Relaxed structures from a DFT study of an As dangling bond (backed by one Al, one Ga and one In) near the interface of Al2O3 on As-terminated In0.5Ga0.5As(001)

They can include metastable forms and reference structures, such as a clean host or a free molecule. Learned potentials proposed many of the starting structures, and made any amorphous part.

A reaction's end (Al58As56Ga24H6In24NO81, net moment 1 μB), relaxed in r2SCAN:
250
Lattice="11.849 0 0 0 11.7451 0 -0.5169 -0.4714 31.2563" pbc="T T T"
As 7.966 2.035 0.247
H 7.24 5.408 0.172
As 1.783 1.535 0.327
As 8.278 7.833 0.325
As 10.706 4.893 0.434
As 0.777 6.515 0.464
N 6.305 5.407 0.567
As 3.595 9.51 0.649
As 9.751 9.786 0.648
H 6.295 6.037 1.363
In 5.774 3.175 1.54
In 5.926 8.819 1.534
Ga 8.566 0.054 1.745
In 11.786 2.863 1.709
Ga 2.772 5.531 1.714
Ga 2.954 11.632 1.709
In 0.005 8.647 1.859
Ga 9.174 5.994 2.008
As 4.311 7.125 3.032
As 4.359 1.43 3.106
As 10.178 1.346 3.151
As 7.556 4.375 3.197
As 1.548 10.221 3.247
As 7.37 10.211 3.245
As 1.528 4.173 3.343
As 10.329 7.389 3.572
Ga 2.955 8.64 4.576
In 5.815 -0.033 4.712
Ga 2.965 2.752 4.699
Ga 8.841 2.839 4.652
In 5.842 5.738 4.67
In 11.735 11.621 4.702
In 0.014 5.698 4.837
Ga 8.768 8.796 4.802
As 4.239 10.152 6.116
As 1.537 1.325 6.152
As 7.469 1.392 6.153
As 4.28 4.255 6.171
As 10.162 4.268 6.2
As 1.61 7.257 6.169
As 7.39 7.255 6.166
As 10.157 10.218 6.239
In -0.056 2.8 7.636
Ga 2.917 5.745 7.613
Ga 8.772 5.779 7.618
In -0.064 8.684 7.633
Ga 2.87 11.588 7.62
Ga 8.794 -0.061 7.659
In 5.863 2.813 7.665
In 5.821 8.726 7.652
As 4.24 1.32 9.1
As 10.171 1.366 9.111
As 1.52 4.308 9.081
As 7.425 4.325 9.119
As 4.238 7.209 9.093
As 10.143 7.23 9.093
As 1.513 10.155 9.121
As 7.429 10.203 9.107
Ga 2.87 2.822 10.534
Ga 8.806 2.845 10.543
In -0.101 -0.119 10.577
In 5.839 -0.114 10.618
In -0.14 5.718 10.556
In 5.789 5.755 10.602
Ga 2.858 8.638 10.56
Ga 8.782 8.726 10.569
As 1.468 1.41 12.004
As 7.441 1.429 12.034
As 1.438 7.19 12.013
As 7.388 7.251 12.023
As 4.258 10.072 12.008
As 10.15 4.235 12.068
As 4.198 4.258 12.07
As 10.155 10.181 12.061
Ga 2.857 -0.143 13.311
Ga 8.723 5.732 13.423
Ga 8.826 -0.005 13.492
Ga 2.733 5.685 13.49
In -0.122 8.661 13.524
In -0.105 2.801 13.614
In 5.855 2.852 13.57
In 5.821 8.652 13.61
As 4.188 1.261 14.799
As 1.485 10.267 14.826
As 4.062 7.13 14.94
As 10.029 7.158 14.895
As 7.477 10.285 14.902
As 7.366 4.439 15.063
As 10.177 1.358 15.156
As 1.438 4.266 15.151
Ga 8.841 8.799 16.337
Ga 2.893 8.865 16.281
In 5.674 -0.195 16.364
Ga 2.817 2.532 16.411
Ga 8.736 2.947 16.469
In 11.568 5.788 16.507
In -0.049 -0.227 16.618
In 5.555 5.725 16.589
As 0.806 7.98 17.515
As 6.625 7.981 17.512
H 8.446 0.346 17.739
As 2.147 0.6 17.798
As 7.339 1.383 17.75
As 4.573 3.523 17.775
As 4.715 9.616 17.869
As 10.698 9.475 17.954
As 9.981 4.514 18.237
H 1.149 7.707 18.966
Al 2.975 3.941 19.426
O 9.561 -0.279 19.739
O 1.368 4.644 19.731
Al -0.2 3.717 19.849
O 6.849 5.877 19.815
Al 6.891 7.824 19.909
O -0.04 1.927 19.958
Al 8.606 5.695 19.968
Al 1.544 1.034 20.09
Al 7.426 1.732 20.179
O 6.903 9.587 20.209
O 4.457 0.341 20.315
O 8.744 7.468 20.398
Al 10.362 1.016 20.49
O 9.099 2.308 20.509
Al 8.282 10.653 20.528
O 3.776 5.152 20.554
Al 5.564 10.793 20.581
O 2.702 2.497 20.665
O 6.061 2.786 20.692
Al 4.464 1.954 20.751
O 7.066 0.153 20.917
Al 5.437 5.724 20.86
Al 2.079 5.833 21.021
O 5.411 7.49 21.069
O 1.109 -0.145 21.288
O 2.583 7.509 21.398
O 11.099 3.844 21.569
O 8.702 4.941 21.598
O 0.331 6.384 21.565
Al 9.804 8.233 21.662
O -0.354 8.882 21.855
O 9.083 9.858 21.89
Al 9.29 3.3 22
Al 4.102 8.289 21.996
O 4.677 10.008 21.987
O 10.459 0.702 22.269
Al 6.141 3.314 22.447
O 6.198 5.112 22.391
Al 1.03 7.83 22.392
Al 0.606 10.386 22.384
O 4.379 2.638 22.486
O 1.926 4.75 22.474
O 7.75 2.523 22.629
Al 0.125 4.986 22.597
Al 2.664 3.182 22.684
Al 7.88 5.885 22.913
O 9.247 7.148 22.986
O 1.866 9.365 23.059
Al 9.69 10.832 23.235
Al 11.365 1.819 23.316
O 1.193 2.399 23.265
Al 4.739 10.944 23.551
O 5.84 0.712 23.737
O 10.047 2.966 23.653
O 4.06 7.682 23.7
O 11.37 10.721 23.842
O 8.423 0.018 24.019
Al 7.407 1.471 24.019
O 3.483 0.475 24.071
O 1.2 7.224 24.076
O 7.048 7.055 24.199
O 6.082 3.116 24.296
O 11.365 5.154 24.274
O 6.075 9.969 24.347
Al 4.578 1.913 24.402
O 8.262 4.832 24.375
O 9.004 9.433 24.527
O 3.174 3.295 24.571
Al 8.756 7.709 24.614
Al 2.531 8.503 24.564
Al 5.357 7.153 24.761
O 3.699 9.928 24.833
Al 9.906 4.261 24.872
Al 7.648 10.433 24.947
O -0.079 1.401 25.002
Al 1.474 2.407 25.147
Al 6.642 4.58 25.108
O 5.091 5.447 25.247
Al 0.79 5.973 25.308
Al -0.178 -0.281 25.416
Al 2.96 -0.323 25.635
O 7.808 1.629 25.832
Al 3.57 4.598 25.775
O 2.469 5.904 25.92
O 9.486 6.958 25.965
Al 5.254 9.809 25.967
O 1.29 10.761 26.027
O 0.916 3.759 26.133
O 2.41 1.305 26.185
O 4.877 1.968 26.232
O 5.272 8.047 26.299
O 2.167 8.424 26.329
O 9.796 3.425 26.423
O 10.268 0.03 26.491
Al 9.442 1.638 26.602
O 7.037 10.225 26.58
Al 6.475 2.302 26.803
O 6.772 4.065 26.764
O 4.368 11.105 26.823
O 0.246 6.67 26.854
Al 10.555 7.511 27.211
O 11.092 9.222 27.266
O 3.425 3.833 27.409
Al 1.082 9.521 27.37
Al 3.416 2.022 27.464
Al 2.087 6.942 27.465
Al 1.014 3.665 27.89
Al 5.141 7.576 28.036
Al 10.519 10.781 27.99
Al 9.607 3.696 28.272
O 3.769 6.486 28.265
Al 7.596 10.01 28.255
O 9.253 1.934 28.356
O 1.705 2.092 28.445
Al 6.684 4.826 28.356
O 8.328 8.47 28.397
O 6.752 2.037 28.492
O 6.535 6.567 28.463
O 0.306 11.102 28.521
O 11.272 4.083 28.64
O 1.59 5.288 28.632
Al 4.664 11.2 28.588
O 1.707 8.397 28.681
O 4.638 9.134 28.733
O 8.946 11.119 28.703
O 4.322 1.298 28.842
O 8.394 4.892 28.789
O 10.291 6.739 28.813
Al 3.503 4.825 28.98
O 6.446 11.171 28.988
Al 8.396 6.864 29.105
O 2.862 10.981 29.054
Al 7.88 0.807 29.211
O 5.316 4.115 29.21
Al 1.503 0.46 29.252
Al -0.152 5.7 29.341
Al 3.011 9.249 29.558
Al 5.448 2.358 29.739
H 9.638 9.512 30.464
H 5.135 5.285 31.133
As 3.033 3.434 31.2

A reaction's end (Al58As56Ga24H6In24NO81, net moment 1 μB), relaxed in r2SCAN:
250
Lattice="11.849 0 0 0 11.7451 0 -0.5169 -0.4714 31.2563" pbc="T T T"
H 5.073 6.111 0.087
As 3.492 3.6 0.192
As 8.388 7.8 0.153
As 7.92 2.003 0.29
As 1.962 1.577 0.441
As 10.602 4.694 0.375
As 0.66 6.323 0.479
As 9.813 9.734 0.627
As 3.689 9.432 0.744
In 6.052 8.538 1.349
In 11.688 2.723 1.726
In 5.607 2.908 1.739
Ga 8.489 11.667 1.722
Ga 2.509 5.248 1.834
Ga 9.034 5.922 1.818
H 5.958 6.83 1.834
Ga 3.003 11.518 1.822
In 11.804 8.479 1.892
As 10.033 1.253 3.142
As 7.357 4.407 3.056
As 3.789 6.936 3.208
As 7.273 10.038 3.173
As 1.408 10.168 3.244
As 4.291 1.25 3.322
As 1.3 3.973 3.496
As 10.169 7.232 3.509
Ga 8.646 2.803 4.555
In 5.672 5.723 4.619
Ga 2.661 8.595 4.69
In 11.592 11.553 4.709
Ga 2.846 2.636 4.814
Ga 8.675 8.698 4.757
In 5.777 11.461 4.781
In 11.664 5.613 4.889
As 7.365 1.3 6.125
As 7.268 7.178 6.137
As 1.405 1.201 6.208
As 9.968 4.149 6.197
As 4.18 4.198 6.188
As 4.101 10.01 6.171
As 10.04 10.115 6.233
As 1.401 7.151 6.258
In 11.652 2.715 7.637
Ga 2.798 5.661 7.645
Ga 8.62 5.688 7.615
Ga 8.699 11.609 7.648
In 5.761 2.717 7.654
In 5.716 8.608 7.684
In 11.624 8.615 7.707
Ga 2.764 11.485 7.665
As 4.139 1.243 9.107
As 10.067 1.274 9.126
As 1.397 4.219 9.084
As 7.306 4.231 9.13
As 4.129 7.113 9.124
As 9.991 7.133 9.116
As 7.325 10.129 9.099
As 1.404 10.064 9.159
Ga 2.773 2.75 10.541
Ga 8.716 2.773 10.55
In 5.696 5.672 10.628
In 11.611 5.655 10.563
Ga 2.767 8.562 10.588
Ga 8.668 8.659 10.585
In 5.755 11.566 10.624
In 11.663 11.563 10.605
As 1.391 1.346 12.023
As 7.362 1.363 12.04
As 1.352 7.114 12.028
As 7.292 7.183 12.042
As 4.179 10.009 12.014
As 4.11 4.178 12.085
As 10.071 4.161 12.071
As 10.064 10.112 12.066
Ga 2.799 -0.195 13.328
Ga 8.662 5.673 13.423
Ga 8.76 -0.057 13.5
Ga 2.665 5.622 13.505
In -0.192 8.613 13.529
In -0.165 2.755 13.63
In 5.798 2.8 13.584
In 5.748 8.61 13.629
As 4.144 1.208 14.81
As 1.418 10.218 14.828
As 3.997 7.082 14.944
As 9.966 7.105 14.89
As 7.413 10.246 14.912
As 7.322 4.391 15.069
As 10.124 1.306 15.164
As 1.388 4.213 15.166
Ga 2.849 8.836 16.282
Ga 8.782 8.75 16.328
In 5.631 -0.225 16.4
Ga 2.794 2.49 16.43
Ga 8.702 2.906 16.483
In 11.531 5.763 16.498
In 5.523 5.703 16.584
In -0.09 11.484 16.637
As 0.755 7.953 17.514
As 6.584 7.957 17.517
As 4.58 3.506 17.749
H 8.43 0.313 17.763
As 2.127 0.546 17.79
As 7.324 1.352 17.794
As 10.637 9.437 17.939
As 4.66 9.575 17.874
As 9.996 4.506 18.26
H 1.078 7.66 18.965
Al 3.041 3.982 19.433
O 9.66 -0.212 19.745
O 1.439 4.7 19.744
O 6.913 5.923 19.831
Al -0.132 3.78 19.863
Al 6.953 7.876 19.908
O 0.036 1.997 19.962
Al 8.666 5.738 19.985
Al 1.615 1.095 20.075
Al 7.497 1.774 20.22
O 6.984 9.656 20.169
O 4.585 0.393 20.315
O 8.806 7.518 20.401
Al 10.448 1.084 20.507
O 9.17 2.359 20.54
O 3.855 5.202 20.546
Al 8.384 10.7 20.516
O 2.789 2.518 20.582
Al 5.685 10.864 20.641
O 6.13 2.827 20.723
Al 4.525 2.004 20.77
Al 5.508 5.784 20.879
O 7.185 0.194 20.982
Al 2.165 5.885 21.022
O 5.49 7.555 21.083
O 1.194 -0.063 21.297
O 2.671 7.564 21.388
O 11.182 3.9 21.591
O 8.778 4.995 21.619
O 0.415 6.44 21.572
Al 9.891 8.283 21.652
O -0.262 8.953 21.825
O 9.173 9.907 21.886
Al 9.372 3.359 22.027
Al 4.178 8.362 22.001
O 4.778 10.076 22.013
O 10.563 0.765 22.287
O 6.27 5.171 22.408
Al 1.118 7.907 22.357
Al 0.7 10.454 22.374
O 4.43 2.716 22.499
Al 6.208 3.373 22.474
O 2.02 4.832 22.499
Al 0.212 5.044 22.612
O 7.829 2.599 22.658
Al 2.768 3.3 22.835
Al 7.959 5.938 22.935
O 9.347 7.197 22.981
O 1.99 9.445 23.015
Al 9.79 10.892 23.225
Al -0.382 1.887 23.34
O 1.289 2.494 23.327
Al 4.829 11.024 23.571
O 5.929 0.795 23.748
O 10.139 3.028 23.685
O 4.145 7.751 23.706
O -0.382 10.747 23.843
O 8.529 0.082 24.016
Al 7.509 1.531 24.034
O 3.576 0.552 24.12
O 1.245 7.364 24.056
O 7.143 7.131 24.185
O 6.153 3.184 24.325
O -0.391 5.214 24.294
O 6.18 10.063 24.35
O 8.339 4.894 24.414
Al 4.676 1.978 24.462
Al 2.626 8.594 24.541
O 9.107 9.493 24.521
O 3.288 3.357 24.65
Al 8.857 7.77 24.603
Al 5.455 7.222 24.762
O 3.802 10.003 24.84
Al 9.993 4.322 24.912
Al 7.761 10.501 24.944
O 0.026 1.41 25.004
Al 1.558 2.423 25.226
Al 6.719 4.634 25.158
O 5.179 5.525 25.274
Al 0.819 6.144 25.274
Al -0.086 -0.266 25.424
Al 3.066 -0.267 25.682
O 7.925 1.688 25.841
O 2.47 5.915 25.845
Al 3.657 4.685 25.858
O 9.617 7.019 25.939
Al 5.377 9.888 25.968
O 1.392 10.808 26.055
O 0.995 3.711 26.237
O 2.524 1.343 26.263
O 4.986 1.999 26.283
O 5.434 8.143 26.282
O 2.271 8.471 26.301
O 10.383 0.08 26.524
O 9.897 3.478 26.462
Al 9.558 1.693 26.63
O 7.163 10.319 26.579
Al 6.591 2.333 26.825
O 6.829 4.099 26.809
O 0.33 6.77 26.86
O 4.459 11.12 26.876
Al 10.624 7.608 27.225
O 11.22 9.302 27.292
Al 2.196 6.978 27.405
Al 1.209 9.545 27.378
Al 3.539 2.081 27.537
O 3.525 3.901 27.497
O 3.911 6.515 27.94
Al 1.194 3.708 27.965
Al 5.263 7.618 27.998
Al 10.667 10.859 28.032
Al 7.745 10.03 28.233
Al 9.754 3.726 28.329
O 8.496 8.479 28.276
O 9.396 1.957 28.397
Al 6.783 4.839 28.421
O 6.642 6.587 28.431
O 6.901 2.034 28.498
O 1.867 2.126 28.549
O 0.444 11.164 28.597
Al 4.789 11.202 28.638
O -0.425 4.127 28.683
O 1.725 5.39 28.653
O 1.852 8.423 28.678
O 9.081 11.133 28.745
O 8.516 4.931 28.761
O 10.415 6.781 28.804
O 4.752 9.132 28.782
O 4.461 1.312 28.887
Al 3.714 5.067 29.029
Al 8.515 6.876 29.029
O 6.58 11.155 29.007
Al 8.007 0.809 29.246
O 3.011 10.992 29.18
Al 1.665 0.491 29.327
O 5.438 4.096 29.307
Al -0.009 5.77 29.296
Al 3.139 9.234 29.623
Al 5.623 2.344 29.758
H 9.776 9.543 30.481
N 3.853 5.863 30.654
H 3.127 6.413 31.094

A reaction's end (Al58As56Ga24H6In24NO81, net moment 1 μB), relaxed in HSE06:
250
Lattice="11.849 0 0 0 11.7451 0 -0.5169 -0.4714 31.2563" pbc="T T T"
As 3.903 4.547 0.068
As 1.001 0.708 0.258
As 8.191 7.728 0.313
As 8.462 1.824 0.37
As 10.662 4.746 0.406
N 5.474 5.729 0.446
As 0.647 6.433 0.475
H 5.147 6.694 0.479
As 3.566 9.314 0.612
As 9.747 9.599 0.67
H 5.926 5.509 1.339
In 6.061 2.566 1.356
In -0.021 2.696 1.606
In 5.904 8.887 1.638
Ga 2.75 11.445 1.623
Ga 8.807 11.628 1.826
Ga 2.615 5.707 1.882
Ga 9.061 5.854 1.896
In 11.795 8.527 1.913
As 4.276 1.279 2.937
As 7.408 4.266 3.022
As 4.264 7.176 3.157
As 10.249 1.315 3.255
As 1.473 4.081 3.297
As 1.487 10.08 3.304
As 7.416 10.186 3.298
As 10.213 7.218 3.525
Ga 2.975 2.693 4.62
Ga 8.766 2.773 4.601
In 5.794 5.637 4.63
Ga 2.879 8.592 4.691
In 5.728 11.651 4.655
In -0.058 5.592 4.806
Ga 8.745 8.673 4.814
In 11.743 11.544 4.767
As 1.564 1.275 6.138
As 7.384 1.329 6.111
As 4.215 10.11 6.146
As 4.253 4.172 6.151
As 10.086 4.189 6.18
As 1.517 7.146 6.184
As 7.339 7.147 6.15
As 10.126 10.123 6.241
In -0.092 2.727 7.589
Ga 2.865 5.66 7.605
Ga 8.734 5.71 7.621
In 5.791 8.643 7.639
Ga 2.861 11.552 7.646
Ga 8.739 11.615 7.62
In 5.827 2.746 7.663
In -0.108 8.607 7.657
As 4.221 1.276 9.127
As 10.133 1.3 9.074
As 1.464 4.232 9.071
As 7.38 4.263 9.119
As 4.194 7.143 9.076
As 10.1 7.164 9.107
As 1.475 10.102 9.114
As 7.385 10.138 9.09
Ga 2.829 2.773 10.542
Ga 8.779 2.787 10.528
In -0.169 5.662 10.555
In 5.75 5.706 10.594
Ga 2.826 8.587 10.553
Ga 8.744 8.677 10.57
In -0.14 11.577 10.561
In 5.818 11.572 10.619
As 1.421 1.361 12.002
As 7.412 1.379 12.029
As 1.405 7.143 12.011
As 7.34 7.207 12.02
As 4.23 10.025 12.005
As 4.166 4.218 12.07
As 10.121 4.183 12.061
As 10.123 10.141 12.055
Ga 2.83 -0.178 13.308
Ga 8.691 5.689 13.411
Ga 8.801 -0.041 13.495
Ga 2.707 5.649 13.496
In -0.149 8.628 13.513
In -0.134 2.764 13.615
In 5.83 2.813 13.56
In 5.787 8.615 13.612
As 4.162 1.237 14.799
As 1.452 10.235 14.82
As 4.037 7.1 14.948
As 10 7.128 14.876
As 7.436 10.257 14.899
As 7.333 4.407 15.059
As 10.153 1.33 15.161
As 1.402 4.237 15.153
Ga 2.868 8.847 16.279
Ga 8.81 8.77 16.317
In 5.645 -0.214 16.366
Ga 2.79 2.511 16.418
Ga 8.715 2.929 16.475
In 11.54 5.778 16.494
In -0.062 -0.244 16.612
In 5.536 5.704 16.59
As 0.761 7.972 17.498
As 6.59 7.971 17.507
H 8.429 0.329 17.744
As 2.138 0.566 17.796
As 7.319 1.363 17.757
As 4.562 3.502 17.777
As 10.665 9.464 17.921
As 4.69 9.596 17.858
As 9.969 4.527 18.247
H 1.088 7.684 18.949
Al 2.983 3.969 19.437
O 9.578 -0.227 19.739
O 1.382 4.677 19.743
O 6.857 5.918 19.832
O -0.036 1.974 19.949
Al -0.192 3.76 19.86
Al 6.893 7.864 19.906
Al 8.61 5.734 19.984
Al 1.537 1.065 20.078
Al 7.437 1.757 20.181
O 6.915 9.635 20.188
O 4.496 0.375 20.31
O 8.747 7.509 20.403
Al 10.369 1.069 20.496
O 9.099 2.354 20.519
O 3.793 5.188 20.549
Al 8.303 10.693 20.514
Al 5.599 10.842 20.614
Al 4.478 1.99 20.742
O 2.714 2.518 20.657
O 6.08 2.812 20.7
O 7.096 0.185 20.941
Al 5.447 5.77 20.872
Al 2.103 5.863 21.031
O 5.422 7.535 21.077
O 1.081 -0.1 21.279
O 2.603 7.545 21.391
O 11.12 3.875 21.585
O 8.716 4.981 21.614
O 0.362 6.405 21.579
Al 9.8 8.277 21.668
O -0.349 8.906 21.837
O 9.095 9.907 21.885
Al 9.297 3.338 22.014
Al 4.111 8.341 21.996
O 4.701 10.059 22.005
O 10.457 0.771 22.275
O 6.208 5.146 22.398
Al 1.047 7.874 22.365
Al 0.591 10.421 22.364
O 4.391 2.68 22.48
Al 6.151 3.346 22.45
O 1.962 4.787 22.487
Al 0.161 5.008 22.613
O 7.763 2.57 22.657
Al 2.688 3.215 22.698
Al 7.885 5.918 22.928
O 9.239 7.195 22.989
O 1.883 9.421 23.015
Al 9.677 10.891 23.232
Al 11.384 1.88 23.308
O 1.21 2.459 23.274
Al 4.752 11.002 23.569
O 10.068 3.025 23.665
O 4.065 7.741 23.701
O 5.848 0.765 23.758
O 11.356 10.751 23.816
O 8.43 0.078 24.044
O 3.497 0.542 24.102
Al 7.407 1.529 24.052
O 1.204 7.312 24.058
O 7.047 7.09 24.206
O 6.085 3.158 24.301
O 11.399 5.2 24.294
Al 4.601 1.962 24.439
O 8.269 4.878 24.398
O 6.085 10.035 24.365
Al 2.538 8.589 24.536
O 8.989 9.483 24.517
O 3.195 3.321 24.59
Al 8.749 7.761 24.613
Al 5.356 7.196 24.761
O 3.716 9.992 24.83
Al 9.923 4.31 24.885
O -0.047 1.424 24.972
Al 7.655 10.492 24.964
Al 6.641 4.613 25.118
Al 1.495 2.421 25.164
O 5.088 5.49 25.257
Al 0.782 6.103 25.289
Al -0.17 -0.247 25.384
Al 2.975 -0.269 25.649
Al 3.555 4.642 25.776
O 7.8 1.664 25.875
O 2.442 5.938 25.909
O 1.311 10.782 25.933
O 9.503 7.031 25.96
Al 5.265 9.864 25.977
O 2.415 1.337 26.247
O 0.939 3.723 26.184
O 4.902 2.011 26.273
O 5.28 8.103 26.288
O 2.174 8.478 26.291
O 9.803 3.467 26.43
O 10.292 0.091 26.474
Al 9.45 1.685 26.607
O 7.046 10.266 26.594
O 6.774 4.09 26.771
O 4.368 11.143 26.848
Al 6.491 2.329 26.885
O 0.253 6.746 26.857
Al 10.554 7.58 27.219
O 11.102 9.281 27.253
Al 1.091 9.596 27.331
O 3.441 3.892 27.419
Al 2.09 7.032 27.432
Al 3.427 2.076 27.502
Al 1.034 3.684 27.922
Al 5.162 7.647 28.019
Al 10.578 10.853 27.973
O 3.766 6.585 28.221
Al 9.625 3.735 28.288
Al 6.709 4.888 28.334
Al 7.63 10.06 28.26
O 9.283 1.972 28.357
O 6.537 6.618 28.435
O 8.331 8.508 28.42
O 0.414 11.156 28.374
O 6.803 2.115 28.6
O 1.775 2.162 28.579
O 11.292 4.129 28.64
O 1.603 5.332 28.635
O 1.739 8.487 28.638
Al 4.702 11.267 28.609
O 4.68 9.195 28.736
O 8.998 11.146 28.681
O 8.414 4.952 28.758
O 10.307 6.789 28.811
O 4.367 1.379 28.858
Al 3.489 4.955 28.921
O 6.491 11.239 28.996
Al 8.405 6.899 29.109
O 5.331 4.218 29.2
O 2.941 11.057 29.163
Al 1.517 0.481 29.335
Al 7.955 0.832 29.253
Al -0.139 5.748 29.322
Al 3.045 9.297 29.553
Al 5.446 2.466 29.767
H 9.575 9.419 30.492
H 5.63 5.146 30.948
